Relaxed structures from a DFT study of an O vacancy near the interface of SiO2 on 4H-SiC(11-20)

They can include metastable forms and reference structures, such as a clean host or a free molecule. Learned potentials proposed many of the starting structures, and made any amorphous part.

A reaction's end (C80H6O57Si106), relaxed in r2SCAN:
249
Lattice="10.6618 0 0 0 10.0772 0 0.455 0.5969 26.1351" pbc="T T T"
C 8.1 2.107 0.519
Si 2.804 0.147 0.616
C 2.824 2.072 0.579
C 6.415 9.51 0.617
Si 8.115 0.205 0.711
Si 4.571 5.183 0.72
C 4.551 7.071 0.658
C 10.047 7.215 0.736
Si 6.343 7.615 0.663
Si 1.018 2.626 0.763
Si 6.327 2.717 0.767
C 0.931 4.523 0.778
C 6.337 4.589 0.812
Si 9.92 5.344 0.782
C 1.085 9.507 0.755
Si 1.173 7.661 0.886
Si 9.018 2.722 2.135
Si 5.445 0.141 2.163
Si 0.123 0.163 2.223
Si 3.695 2.66 2.183
C 3.683 4.544 2.238
C 7.268 7.099 2.222
Si 3.717 7.705 2.249
Si 9.043 7.763 2.233
C 3.672 9.609 2.192
C 9.01 9.651 2.227
C 0.117 2.047 2.256
C 5.459 2.03 2.255
C 9.025 4.613 2.266
Si 1.909 5.154 2.288
Si 7.247 5.215 2.307
C 1.98 7.025 2.37
Si 2.798 0.158 3.747
C 2.791 2.05 3.737
C 8.131 2.079 3.719
C 6.354 9.607 3.725
Si 8.125 0.186 3.759
Si 1.009 2.671 3.792
Si 6.348 2.673 3.782
C 1.014 4.553 3.817
C 6.346 4.563 3.811
Si 4.574 5.19 3.781
Si 9.907 5.204 3.807
C 4.608 7.091 3.775
C 9.912 7.106 3.784
Si 1.033 7.71 3.824
Si 6.376 7.723 3.767
C 1.024 9.6 3.763
Si 0.13 0.158 5.31
Si 5.461 0.157 5.287
C 0.126 2.049 5.324
C 5.461 2.05 5.313
Si 3.682 2.673 5.293
Si 9.014 2.684 5.294
C 3.684 4.564 5.315
C 9.015 4.571 5.332
Si 1.909 5.193 5.34
Si 7.239 5.198 5.336
C 1.918 7.089 5.349
C 7.249 7.095 5.313
Si 3.696 7.714 5.311
Si 9.02 7.724 5.32
C 3.685 9.603 5.292
C 9.01 9.615 5.302
Si 2.795 0.157 6.839
Si 8.124 0.162 6.845
C 2.792 2.051 6.835
C 8.123 2.056 6.841
C 4.58 7.09 6.846
Si 6.355 7.717 6.85
C 6.348 9.605 6.834
Si 1.014 2.675 6.864
Si 6.346 2.676 6.854
C 1.018 4.564 6.872
C 6.349 4.566 6.864
Si 4.574 5.195 6.854
Si 9.905 5.199 6.867
C 9.909 7.096 6.86
Si 1.024 7.716 6.874
C 1.017 9.605 6.852
C 5.457 2.052 8.391
C 10.785 2.053 8.406
Si 3.678 2.674 8.38
Si 9.01 2.679 8.393
C 3.684 4.563 8.387
C 9.015 4.567 8.4
Si 1.908 5.195 8.407
Si 7.24 5.197 8.398
C 1.913 7.092 8.406
C 7.244 7.093 8.39
Si 3.69 7.714 8.382
Si 9.019 7.718 8.398
C 3.68 9.602 8.38
C 9.01 9.607 8.387
Si 5.457 10.234 8.382
Si 10.787 10.237 8.394
C 2.783 2.046 9.912
C 8.119 2.053 9.937
Si 6.342 2.677 9.935
C 1.018 4.564 9.944
C 6.354 4.567 9.93
Si 4.576 5.192 9.924
Si 9.907 5.195 9.938
C 4.583 7.087 9.909
C 9.913 7.091 9.937
Si 1.024 7.717 9.941
Si 6.36 7.716 9.929
C 1.008 9.608 9.935
C 6.342 9.604 9.924
Si 2.786 10.232 9.922
Si 8.12 10.234 9.928
Si 1.009 2.677 9.953
Si 3.666 2.67 11.445
C 3.677 4.552 11.449
Si 3.694 7.705 11.44
C 5.443 2.051 11.47
C 10.776 2.067 11.516
Si 9.003 2.677 11.484
C 9.025 4.564 11.475
Si 1.909 5.196 11.482
Si 7.249 5.196 11.471
C 1.917 7.09 11.473
C 7.271 7.095 11.467
Si 9.041 7.72 11.482
C 3.671 9.595 11.463
C 9.003 9.608 11.468
Si 5.439 10.236 11.461
Si 10.779 10.245 11.48
C 2.752 2.035 12.949
C 4.639 7.031 12.912
C 8.087 2.032 13.026
Si 6.331 2.686 13.011
C 6.363 4.563 12.986
Si 4.584 5.15 12.979
Si 9.908 5.206 13.015
C 9.932 7.091 13.038
Si 1.06 7.727 13.027
Si 6.374 7.718 12.988
C 0.995 9.602 13.012
C 6.298 9.617 13.004
Si 2.762 10.231 13.001
Si 8.077 10.209 13.003
Si 1.025 2.713 13.066
C 1.06 4.61 13.061
Si 3.852 7.687 14.408
Si 3.595 2.634 14.475
Si 8.975 2.71 14.492
C 8.975 4.583 14.549
C 2.073 7.211 14.547
C 3.723 9.534 14.491
C 8.973 9.522 14.485
Si 10.684 10.191 14.504
C 10.732 2.008 14.571
C 5.388 2.081 14.554
C 3.739 4.521 14.569
Si 7.122 5.239 14.616
Si 2.011 5.325 14.59
C 7.221 7.135 14.584
Si 8.999 7.658 14.574
Si 5.444 10.262 14.58
H 8.496 9.925 15.386
H 2.941 2.125 15.694
O 5.685 2.816 15.793
Si 5.224 4.44 15.828
O 0.977 5.04 15.808
O 4.75 7.295 15.768
O 3.051 9.496 15.814
Si 10.031 5.27 15.941
O 9.701 6.883 15.9
O 0.547 9.462 15.869
O 6.188 9.535 15.859
O 8.555 2.284 16.044
O 0.45 2.352 15.97
Si 6.266 7.901 15.995
Si 1.781 8.417 15.969
Si 9.845 2.701 16.965
O 9.821 4.323 17.284
O 4.643 4.762 17.321
O 7.393 5.009 17.261
O 1.659 7.648 17.376
O 6.873 7.611 17.491
H 8.182 4.689 17.717
H 7.12 5.814 17.715
O 9.835 1.977 18.378
Si 4.547 4.323 18.865
O 4.011 2.814 19.019
Si 1.715 7.876 18.969
Si 7.142 8.282 18.964
O 8.596 9.001 18.988
O 5.839 9.207 19.201
O 3.303 8.088 19.251
O 0.623 9.025 19.351
O 5.996 4.406 19.547
O 3.565 5.277 19.705
O 3.639 10.479 19.676
Si 9.351 2.147 19.911
O 1.337 6.582 19.871
Si 4.38 9.097 19.899
O 7.801 2.572 19.998
Si 9.834 9.287 20.028
Si 3.334 1.879 20.134
O 7.192 7.189 20.144
O 1.748 2.145 20.198
O 9.655 0.717 20.565
O 10.17 3.252 20.746
Si 6.934 3.753 20.675
Si 2.425 5.745 20.743
O 7.836 4.956 21.244
Si 1.004 3.051 21.308
O 1.693 4.497 21.44
O 9.724 8.424 21.379
O 4.611 8.688 21.443
Si 7.206 6.402 21.564
O 3.842 2.061 21.653
O 6.089 3.244 21.927
O 3.074 6.613 21.948
O 5.685 6.368 22.129
Si 4.437 7.374 22.372
Si 5.068 2.264 22.667
O 8.12 7.025 22.738
O 1.054 2.321 22.764
Si 8.995 8.377 22.817
O 5.841 0.896 22.999
O 7.977 9.588 23.122
Si 7.155 0.651 23.921
O 8.04 2.014 23.936
O 4.413 7.859 23.909
O 4.528 2.909 24.031
O 10.031 3.736 24.031
O 10.142 8.295 23.958
Si 0.862 3.127 24.157
O 2.219 4.027 24.348
O 7.594 4.557 24.429
Si 8.632 3.287 24.742
Si 3.635 3.667 25.124
Si 3.963 8.334 25.378
Si 10.303 8.976 25.408
O 6.46 10.447 25.385
O 4.317 5.093 25.532
Si 7.771 5.784 25.504
O 7.454 7.409 25.467
O 0.971 9.948 25.527
O 3.866 9.973 25.475
O 9.148 10.107 25.526
O 0.763 2.442 25.627
H 6.012 2.875 25.738
O 9.383 5.636 25.675
O 2.473 7.73 25.702
H 1.913 5.519 26.044

A reaction's end (C80H6O57Si106), relaxed in r2SCAN:
249
Lattice="10.6618 0 0 0 10.0772 0 0.455 0.5969 26.1351" pbc="T T T"
C 8.105 2.116 0.517
Si 2.806 0.157 0.615
C 2.83 2.079 0.573
C 6.418 9.521 0.611
Si 8.12 0.213 0.709
Si 4.573 5.191 0.718
C 4.553 7.08 0.659
C 10.05 7.223 0.737
Si 6.344 7.626 0.661
Si 1.023 2.634 0.759
Si 6.331 2.726 0.765
C 0.935 4.531 0.772
C 6.338 4.598 0.813
Si 9.922 5.353 0.781
C 1.087 9.515 0.751
Si 1.175 7.67 0.884
Si 9.022 2.731 2.132
Si 0.127 0.173 2.22
Si 5.449 0.151 2.16
Si 3.699 2.669 2.18
C 3.686 4.553 2.237
C 7.27 7.109 2.221
Si 3.719 7.714 2.25
Si 9.046 7.772 2.232
C 3.675 9.618 2.192
C 9.014 9.66 2.225
C 5.464 2.039 2.254
C 0.122 2.057 2.253
C 9.028 4.622 2.265
Si 1.912 5.163 2.284
Si 7.249 5.225 2.307
C 1.982 7.034 2.368
Si 2.801 0.168 3.746
C 2.795 2.06 3.735
C 8.135 2.089 3.717
C 6.357 9.617 3.724
Si 8.128 0.195 3.757
Si 1.013 2.681 3.789
Si 6.352 2.683 3.782
C 1.017 4.562 3.814
C 6.35 4.573 3.814
Si 4.578 5.2 3.782
Si 9.91 5.213 3.805
C 4.611 7.1 3.776
C 9.914 7.116 3.783
Si 1.036 7.72 3.822
Si 6.379 7.732 3.767
C 1.027 9.61 3.76
Si 0.133 0.168 5.307
Si 5.465 0.167 5.287
C 0.129 2.059 5.321
C 5.465 2.06 5.314
Si 3.685 2.683 5.29
Si 9.017 2.693 5.291
C 3.688 4.574 5.317
C 9.018 4.58 5.33
Si 1.913 5.203 5.337
Si 7.242 5.208 5.342
C 1.921 7.099 5.347
C 7.252 7.105 5.315
Si 3.699 7.724 5.311
Si 9.023 7.734 5.319
C 3.689 9.613 5.291
C 9.013 9.625 5.299
Si 2.798 0.167 6.837
Si 8.127 0.172 6.842
C 2.796 2.062 6.831
C 8.126 2.066 6.837
C 4.583 7.1 6.847
C 1.02 9.615 6.849
C 6.351 9.615 6.836
Si 1.017 2.686 6.86
Si 6.349 2.686 6.857
C 1.022 4.574 6.869
C 6.354 4.576 6.877
Si 4.578 5.205 6.858
Si 9.908 5.209 6.864
C 9.912 7.106 6.858
Si 1.028 7.727 6.871
Si 6.358 7.726 6.853
C 5.459 2.063 8.395
C 10.787 2.064 8.401
Si 3.681 2.684 8.375
Si 9.012 2.689 8.387
C 3.69 4.574 8.394
C 9.019 4.577 8.395
Si 1.913 5.206 8.403
Si 7.245 5.208 8.417
C 1.916 7.102 8.402
C 7.247 7.103 8.396
Si 3.693 7.723 8.384
Si 9.022 7.729 8.396
C 3.684 9.612 8.378
C 9.012 9.617 8.383
Si 5.46 10.244 8.384
Si 10.789 10.248 8.39
C 2.786 2.057 9.903
C 8.118 2.063 9.927
Si 1.01 2.688 9.947
Si 6.344 2.688 9.941
C 1.025 4.575 9.939
Si 4.585 5.202 9.934
Si 9.907 5.207 9.929
C 4.588 7.095 9.913
C 9.915 7.103 9.933
Si 1.027 7.728 9.937
Si 6.363 7.724 9.936
C 1.009 9.62 9.932
C 6.343 9.614 9.93
Si 2.789 10.24 9.918
Si 8.12 10.245 9.924
C 6.36 4.578 9.969
Si 3.672 2.68 11.432
Si 3.7 7.709 11.444
C 5.448 2.067 11.479
C 10.766 2.078 11.504
Si 8.995 2.689 11.47
C 3.701 4.562 11.464
C 9.02 4.577 11.459
Si 1.929 5.209 11.47
Si 7.249 5.206 11.529
C 1.924 7.102 11.464
C 7.269 7.106 11.479
Si 9.042 7.733 11.478
C 3.677 9.598 11.457
C 8.999 9.619 11.462
Si 5.442 10.25 11.47
Si 10.774 10.256 11.475
C 2.728 2.023 12.898
C 4.638 7.035 12.935
C 8.084 2.043 13.012
Si 1.014 2.724 13.046
Si 6.33 2.697 13.033
C 1.063 4.623 13.016
Si 4.582 5.152 13.027
Si 9.949 5.222 12.961
C 9.94 7.108 13.021
Si 1.059 7.745 13.012
Si 6.375 7.73 13.001
C 0.992 9.614 13.006
C 6.293 9.636 13.02
Si 2.755 10.232 12.979
Si 8.077 10.224 13
C 6.38 4.572 13.131
Si 3.527 2.584 14.427
Si 3.839 7.723 14.412
Si 9.004 2.726 14.453
C 3.583 4.467 14.534
C 9.101 4.587 14.46
C 2.064 7.226 14.532
C 8.98 9.543 14.474
C 3.712 9.568 14.486
Si 10.69 10.206 14.507
C 10.748 2.016 14.569
C 5.347 2.113 14.554
Si 1.937 5.339 14.556
C 7.233 7.155 14.581
Si 9.014 7.683 14.567
Si 5.441 10.284 14.606
Si 7.35 5.274 14.704
H 5.641 5.507 15.411
H 8.503 9.94 15.379
H 2.896 2.064 15.656
O 5.62 2.951 15.739
O 0.973 5.073 15.819
O 4.719 7.399 15.793
O 3.013 9.526 15.792
Si 4.82 4.405 15.885
Si 10.018 5.275 15.946
O 9.701 6.898 15.884
O 0.524 9.459 15.875
O 6.208 9.558 15.877
O 8.53 2.308 15.985
O 0.414 2.388 15.969
Si 6.27 7.92 15.999
Si 1.762 8.42 15.961
O 7.458 4.934 16.351
Si 9.782 2.754 16.951
H 7.098 5.561 16.989
O 9.79 4.354 17.283
O 4.388 4.69 17.404
O 1.668 7.628 17.356
O 6.887 7.509 17.462
O 9.761 1.979 18.341
Si 7.15 8.166 18.948
Si 4.553 4.293 18.959
Si 1.729 7.81 18.954
O 8.601 8.894 18.978
O 4.036 2.801 19.212
O 3.312 8.036 19.235
O 5.85 9.109 19.168
O 6.115 4.37 19.344
O 0.628 8.938 19.361
O 3.673 10.435 19.635
O 1.388 6.491 19.838
Si 9.335 2.105 19.89
O 3.712 5.289 19.885
Si 4.396 9.041 19.874
Si 9.831 9.22 20.014
O 7.781 2.485 20.061
Si 3.311 1.781 20.214
O 1.725 2.056 20.219
O 7.179 7.11 20.16
O 9.667 0.663 20.506
Si 6.899 3.714 20.605
O 10.163 3.209 20.725
Si 2.449 5.714 20.795
Si 0.987 3 21.304
O 7.762 4.881 21.297
O 1.715 4.433 21.428
O 9.715 8.387 21.385
O 4.607 8.656 21.427
Si 7.176 6.351 21.592
O 5.857 3.24 21.722
O 3.735 1.846 21.769
O 3.023 6.622 22.012
O 5.654 6.344 22.158
Si 4.416 7.366 22.387
Si 5.022 2.233 22.648
O 8.104 6.997 22.745
O 1.017 2.299 22.774
Si 8.984 8.35 22.82
O 5.895 0.931 22.979
O 7.984 9.576 23.127
Si 7.186 0.663 23.917
O 8.076 2.025 23.924
O 4.42 7.881 23.913
O 4.558 2.934 24.015
O 10.045 3.767 24.042
O 10.133 8.278 23.964
Si 0.863 3.127 24.155
O 2.231 4.014 24.333
O 7.595 4.561 24.43
Si 8.647 3.301 24.742
Si 3.648 3.67 25.113
Si 3.967 8.346 25.381
Si 10.304 8.978 25.404
O 6.474 10.47 25.377
O 4.318 5.1 25.53
Si 7.77 5.793 25.503
O 7.452 7.417 25.465
O 0.972 9.951 25.522
O 3.875 9.986 25.476
O 9.152 10.114 25.522
O 0.765 2.447 25.627
H 6.015 2.883 25.738
O 9.38 5.648 25.677
O 2.477 7.74 25.702
H 1.916 5.527 26.038

A reaction's end (C80H6O57Si106), relaxed in HSE06:
249
Lattice="10.6618 0 0 0 10.0772 0 0.455 0.5969 26.1351" pbc="T T T"
C 8.103 2.104 0.544
Si 2.802 0.142 0.635
C 2.828 2.067 0.596
C 6.416 9.507 0.633
Si 8.116 0.201 0.735
Si 4.575 5.181 0.741
C 4.552 7.068 0.666
C 10.051 7.212 0.75
Si 6.346 7.609 0.683
Si 1.025 2.624 0.778
Si 6.331 2.717 0.788
C 0.937 4.52 0.797
C 6.339 4.587 0.84
Si 9.925 5.342 0.805
C 1.081 9.504 0.765
Si 1.176 7.659 0.904
Si 5.45 0.134 2.176
Si 0.128 0.158 2.236
Si 3.699 2.654 2.196
Si 9.022 2.716 2.15
C 7.274 7.094 2.237
Si 9.049 7.759 2.246
C 3.675 9.604 2.206
C 9.016 9.646 2.244
C 0.12 2.042 2.269
C 5.462 2.023 2.27
C 3.687 4.539 2.255
C 9.03 4.608 2.284
Si 1.914 5.149 2.303
Si 7.253 5.212 2.327
Si 3.721 7.701 2.258
C 1.986 7.019 2.384
C 2.794 2.045 3.747
C 8.135 2.074 3.73
C 6.359 9.602 3.736
Si 2.802 0.153 3.757
Si 8.129 0.181 3.771
Si 1.014 2.665 3.801
Si 6.352 2.667 3.792
C 1.019 4.547 3.829
C 6.351 4.557 3.825
Si 4.58 5.185 3.792
Si 9.914 5.199 3.819
C 4.615 7.085 3.782
C 9.919 7.1 3.792
Si 1.039 7.705 3.834
Si 6.382 7.718 3.777
C 1.03 9.595 3.773
Si 0.135 0.152 5.315
Si 5.466 0.151 5.292
C 0.129 2.042 5.33
C 5.464 2.043 5.32
Si 3.686 2.667 5.298
Si 9.019 2.677 5.299
C 3.689 4.557 5.323
C 9.021 4.565 5.34
Si 1.916 5.187 5.347
Si 7.246 5.192 5.343
C 7.257 7.088 5.318
Si 3.702 7.708 5.314
Si 9.027 7.718 5.325
C 3.691 9.597 5.298
C 9.016 9.609 5.308
C 1.926 7.082 5.356
Si 8.129 0.156 6.846
C 2.796 2.044 6.837
C 8.127 2.049 6.842
C 4.588 7.083 6.846
Si 6.362 7.71 6.85
C 6.354 9.598 6.835
Si 2.8 10.228 6.841
Si 1.02 2.669 6.866
Si 6.351 2.67 6.855
C 1.025 4.557 6.876
C 6.355 4.559 6.867
Si 4.582 5.188 6.857
Si 9.913 5.192 6.869
C 9.918 7.089 6.86
Si 1.032 7.71 6.875
C 1.023 9.598 6.854
C 5.461 2.044 8.387
C 10.79 2.046 8.406
Si 3.683 2.667 8.378
Si 9.016 2.671 8.389
C 3.691 4.555 8.388
C 9.023 4.56 8.397
Si 1.917 5.188 8.407
Si 7.248 5.19 8.395
C 1.922 7.084 8.404
C 7.254 7.085 8.384
Si 3.698 7.707 8.379
Si 9.027 7.711 8.393
C 3.687 9.595 8.379
C 9.017 9.6 8.383
Si 5.463 10.227 8.377
Si 10.793 10.23 8.392
C 2.788 2.038 9.906
C 8.124 2.045 9.928
Si 1.016 2.67 9.948
Si 6.347 2.669 9.924
C 1.027 4.557 9.943
C 6.362 4.558 9.924
Si 4.584 5.184 9.921
Si 9.918 5.188 9.928
C 4.593 7.079 9.902
C 9.924 7.084 9.926
Si 1.033 7.71 9.936
Si 6.368 7.707 9.918
C 1.015 9.601 9.93
C 6.35 9.595 9.916
Si 2.792 10.224 9.918
Si 8.126 10.227 9.919
Si 3.671 2.661 11.437
C 3.687 4.543 11.446
C 7.282 7.084 11.449
Si 3.703 7.696 11.43
Si 5.444 10.227 11.448
C 5.447 2.04 11.453
C 10.782 2.06 11.509
Si 9.011 2.669 11.467
C 9.034 4.556 11.461
Si 1.922 5.189 11.478
Si 7.258 5.187 11.456
C 1.928 7.083 11.465
Si 9.051 7.712 11.464
C 3.678 9.587 11.456
C 9.011 9.601 11.453
Si 10.787 10.238 11.47
C 2.759 2.028 12.94
C 4.648 7.02 12.895
C 8.092 2.023 13.006
Si 6.331 2.666 12.989
C 6.366 4.546 12.968
Si 4.59 5.138 12.982
Si 9.927 5.203 12.988
C 9.948 7.085 13.013
Si 1.074 7.721 13.018
Si 6.38 7.711 12.96
C 1.005 9.598 13.001
C 6.306 9.606 12.985
Si 2.774 10.223 12.995
Si 8.084 10.2 12.983
Si 1.036 2.706 13.052
C 1.077 4.604 13.058
Si 3.864 7.672 14.395
C 5.388 2.052 14.52
Si 3.609 2.637 14.461
Si 8.996 2.707 14.451
C 8.987 4.582 14.513
C 7.233 7.125 14.536
C 2.083 7.2 14.541
Si 9.004 7.66 14.531
C 3.724 9.517 14.489
C 8.983 9.522 14.462
Si 10.695 10.19 14.488
C 10.744 2.014 14.566
C 3.778 4.514 14.582
Si 7.14 5.24 14.552
Si 2.037 5.313 14.595
Si 5.45 10.229 14.564
H 8.499 9.91 15.365
H 2.957 2.116 15.679
O 5.708 2.762 15.732
O 4.768 7.272 15.739
O 0.979 5.045 15.804
O 0.563 9.462 15.847
O 3.064 9.478 15.795
O 6.206 9.492 15.835
O 0.445 2.398 15.941
Si 5.316 4.401 15.905
Si 10.039 5.293 15.893
O 9.695 6.893 15.859
O 8.576 2.277 16.015
Si 6.288 7.854 15.973
Si 1.789 8.411 15.962
Si 9.856 2.764 16.94
H 7.376 3.202 16.883
O 9.699 4.386 17.22
O 4.569 4.767 17.317
O 6.971 3.949 17.353
O 6.93 7.479 17.426
O 1.637 7.66 17.375
H 7.678 4.538 17.624
O 9.847 2.065 18.357
Si 4.522 4.41 18.887
Si 7.132 8.152 18.908
Si 1.643 7.911 18.968
O 8.548 8.944 18.954
O 3.99 2.914 19.116
O 5.799 9.039 19.111
O 3.199 8.192 19.281
O 0.54 9.051 19.313
O 3.817 0.482 19.642
O 5.936 4.544 19.64
O 3.518 5.407 19.642
Si 9.322 2.196 19.883
O 7.788 2.667 19.949
O 1.277 6.628 19.893
Si 4.38 9.098 19.876
Si 9.756 9.296 19.997
O 7.218 7.136 20.145
Si 3.361 1.893 20.174
O 1.761 2.082 20.231
O 9.539 0.734 20.485
O 10.185 3.238 20.747
Si 6.9 3.795 20.685
Si 2.395 5.789 20.724
Si 1.019 3.04 21.302
O 7.813 4.948 21.329
O 1.718 4.487 21.378
O 9.699 8.485 21.383
O 4.6 8.699 21.423
Si 7.2 6.409 21.589
O 3.812 2.028 21.714
O 6.068 3.194 21.898
O 3.057 6.629 21.943
O 5.679 6.408 22.152
Si 4.417 7.397 22.368
Si 5.06 2.252 22.693
O 8.121 7.056 22.741
O 1.056 2.352 22.775
Si 8.991 8.405 22.826
O 5.836 0.896 23.052
O 7.976 9.606 23.158
O 4.378 7.881 23.905
Si 7.156 0.661 23.96
O 8.038 2.021 23.975
O 4.542 2.931 24.049
O 10.144 8.316 23.963
O 10.033 3.736 24.063
Si 0.866 3.139 24.174
O 2.224 4.033 24.372
O 7.598 4.555 24.467
Si 8.638 3.29 24.776
Si 3.64 3.669 25.143
Si 3.957 8.335 25.387
Si 10.305 8.977 25.422
O 6.47 10.452 25.424
Si 7.777 5.779 25.538
O 7.458 7.399 25.495
O 3.865 9.971 25.498
O 0.775 2.445 25.639
O 4.319 5.091 25.56
O 0.97 9.947 25.558
O 9.15 10.104 25.553
O 9.386 5.628 25.705
O 2.471 7.73 25.721
H 6.013 2.885 25.756
H 1.916 5.519 26.062

A reaction's end (C80H6O57Si106), relaxed in HSE06:
249
Lattice="10.6618 0 0 0 10.0772 0 0.455 0.5969 26.1351" pbc="T T T"
C 8.116 2.105 0.539
Si 2.811 0.136 0.621
C 2.842 2.062 0.592
C 6.427 9.512 0.617
Si 8.13 0.2 0.723
Si 4.582 5.179 0.733
C 4.56 7.066 0.663
C 10.059 7.211 0.748
Si 6.352 7.612 0.665
C 1.086 9.504 0.745
Si 1.041 2.627 0.78
Si 6.344 2.718 0.782
C 0.949 4.522 0.782
C 6.346 4.587 0.831
Si 9.934 5.344 0.795
Si 1.18 7.662 0.9
Si 9.037 2.723 2.143
Si 5.463 0.142 2.163
Si 0.141 0.166 2.223
Si 3.713 2.659 2.189
C 3.699 4.544 2.248
C 7.285 7.103 2.221
Si 9.06 7.766 2.237
C 3.687 9.609 2.193
C 9.03 9.653 2.232
C 0.136 2.05 2.268
C 5.476 2.03 2.265
C 9.043 4.614 2.274
Si 1.927 5.157 2.29
Si 7.266 5.22 2.314
Si 3.733 7.707 2.251
C 1.998 7.027 2.376
Si 2.817 0.165 3.745
C 2.81 2.057 3.74
C 8.15 2.087 3.72
C 6.374 9.614 3.723
Si 8.144 0.194 3.758
Si 1.03 2.679 3.795
Si 6.369 2.68 3.783
C 1.035 4.56 3.817
C 6.367 4.571 3.814
Si 4.597 5.198 3.782
Si 9.93 5.212 3.805
C 4.631 7.097 3.772
C 9.934 7.114 3.781
Si 1.053 7.719 3.823
Si 6.397 7.731 3.763
C 1.045 9.608 3.76
Si 0.152 0.172 5.302
Si 5.483 0.17 5.28
C 0.147 2.062 5.323
C 5.483 2.062 5.313
Si 3.705 2.686 5.288
Si 9.037 2.696 5.287
C 3.709 4.576 5.315
C 9.04 4.583 5.325
Si 1.936 5.207 5.332
Si 7.265 5.212 5.33
C 1.945 7.102 5.343
C 7.275 7.108 5.305
Si 3.721 7.727 5.303
Si 9.045 7.738 5.311
C 3.709 9.616 5.286
C 9.034 9.628 5.294
Si 2.821 0.176 6.828
Si 8.149 0.181 6.832
C 2.817 2.07 6.826
C 8.148 2.074 6.828
Si 6.372 2.694 6.847
Si 4.605 5.214 6.848
Si 9.937 5.218 6.848
C 4.61 7.108 6.833
C 9.939 7.114 6.843
Si 6.383 7.736 6.837
C 1.043 9.624 6.84
C 6.374 9.624 6.824
Si 1.041 2.694 6.855
C 1.048 4.583 6.862
C 6.378 4.583 6.857
Si 1.053 7.736 6.86
C 0.151 2.078 8.394
C 5.484 2.075 8.384
Si 3.708 2.698 8.364
Si 9.039 2.703 8.37
C 3.719 4.587 8.384
C 9.05 4.59 8.372
Si 1.945 5.22 8.389
Si 7.276 5.221 8.38
C 1.947 7.116 8.387
C 7.277 7.116 8.373
Si 3.721 7.737 8.365
Si 9.05 7.743 8.374
C 3.709 9.626 8.365
C 9.039 9.631 8.367
Si 0.153 10.262 8.378
Si 5.484 10.258 8.368
C 2.816 2.077 9.891
C 8.147 2.081 9.905
Si 1.043 2.708 9.935
Si 6.373 2.703 9.924
C 1.064 4.595 9.925
C 6.393 4.592 9.913
Si 4.622 5.222 9.917
Si 9.949 5.226 9.895
C 4.62 7.115 9.887
C 9.949 7.122 9.903
Si 1.058 7.748 9.915
Si 6.393 7.746 9.908
C 1.039 9.64 9.916
C 6.372 9.633 9.906
Si 2.817 10.261 9.902
Si 8.147 10.264 9.902
Si 3.706 2.706 11.415
Si 9.031 2.713 11.438
C 9.068 4.6 11.418
Si 1.982 5.233 11.449
Si 7.289 5.231 11.438
C 1.958 7.127 11.44
C 7.305 7.129 11.441
Si 3.732 7.735 11.411
Si 9.075 7.758 11.44
C 3.704 9.626 11.439
C 9.031 9.644 11.434
Si 5.47 10.268 11.445
C 5.477 2.082 11.468
C 10.802 2.104 11.493
C 3.746 4.587 11.458
Si 10.805 10.282 11.454
C 2.771 2.07 12.889
Si 10.029 5.258 12.899
C 4.67 7.066 12.887
C 8.115 2.068 12.969
Si 6.362 2.719 13.02
Si 1.053 2.751 13.038
C 1.142 4.65 13.005
C 6.416 4.593 12.977
Si 4.641 5.19 13.021
C 9.975 7.138 12.977
Si 6.407 7.747 12.967
Si 1.091 7.777 12.984
C 1.023 9.649 12.984
C 6.327 9.653 12.987
Si 8.105 10.246 12.966
Si 2.787 10.271 12.963
Si 3.598 2.634 14.408
Si 9.038 2.753 14.394
C 9.184 4.619 14.377
Si 7.417 5.238 14.435
Si 3.861 7.756 14.354
C 9.001 9.561 14.441
C 7.259 7.119 14.542
C 2.089 7.255 14.502
Si 9.028 7.7 14.514
C 3.727 9.598 14.462
Si 10.714 10.229 14.486
C 10.769 2.046 14.566
C 5.398 2.131 14.574
C 3.724 4.547 14.605
Si 2.014 5.374 14.557
Si 5.471 10.282 14.579
H 8.508 9.942 15.343
H 2.919 2.112 15.61
H 7.051 4.492 15.607
O 4.722 7.395 15.701
O 5.561 2.872 15.82
O 1.014 5.093 15.804
O 9.729 6.929 15.823
O 0.557 9.48 15.847
O 3.044 9.549 15.755
O 6.231 9.502 15.805
O 8.5 2.369 15.914
Si 10.07 5.327 15.852
Si 1.798 8.448 15.937
O 0.374 2.453 15.952
Si 6.272 7.848 15.979
Si 4.706 4.267 16.187
O 5.689 5.412 16.8
Si 9.723 2.833 16.897
O 9.621 4.453 17.154
O 1.686 7.654 17.33
O 3.777 3.992 17.496
O 6.907 7.624 17.458
H 6.197 5.142 17.575
O 9.705 2.118 18.311
Si 1.7 7.756 18.938
Si 4.284 3.947 19.025
Si 7.056 8.232 18.952
O 8.52 8.924 19.042
O 3.303 7.867 19.241
O 5.724 9.155 19.178
O 5.875 4.255 19.264
O 0.577 8.874 19.33
O 4.151 2.429 19.487
O 1.318 6.442 19.813
Si 9.25 2.127 19.857
Si 4.296 8.941 19.917
O 3.315 10.2 19.878
O 7.683 2.473 19.991
O 3.454 4.939 19.957
Si 9.803 9.219 20.005
O 7.038 7.146 20.144
O 1.689 2.148 20.328
O 9.663 0.688 20.417
Si 3.191 1.594 20.442
Si 6.74 3.664 20.528
O 10.04 3.195 20.764
Si 2.302 5.641 20.831
O 7.611 4.864 21.151
Si 0.848 3.028 21.385
O 9.729 8.442 21.409
O 4.604 8.555 21.448
Si 7.101 6.339 21.543
O 1.443 4.51 21.581
O 5.754 3.176 21.69
O 3.656 1.671 21.979
O 2.987 6.555 21.981
O 5.619 6.275 22.196
Si 4.372 7.283 22.406
Si 5.001 2.18 22.699
O 8.093 6.97 22.655
O 0.934 2.273 22.823
Si 8.97 8.321 22.819
O 5.939 0.927 23.012
O 7.98 9.542 23.163
O 4.363 7.817 23.924
Si 7.221 0.651 23.951
O 8.119 2.006 23.957
O 10.103 8.235 23.982
O 4.6 2.934 24.056
O 10.056 3.785 24.104
Si 0.86 3.116 24.198
O 2.248 3.969 24.351
O 7.607 4.544 24.457
Si 8.66 3.291 24.778
Si 3.663 3.65 25.14
Si 3.957 8.32 25.39
Si 10.303 8.955 25.411
O 6.495 10.474 25.405
Si 7.776 5.777 25.525
O 7.448 7.395 25.47
O 0.968 9.933 25.538
O 3.878 9.959 25.485
O 9.153 10.092 25.538
O 4.319 5.084 25.556
O 0.771 2.434 25.663
O 9.382 5.645 25.703
O 2.47 7.723 25.722
H 6.032 2.878 25.751
H 1.928 5.516 26.046
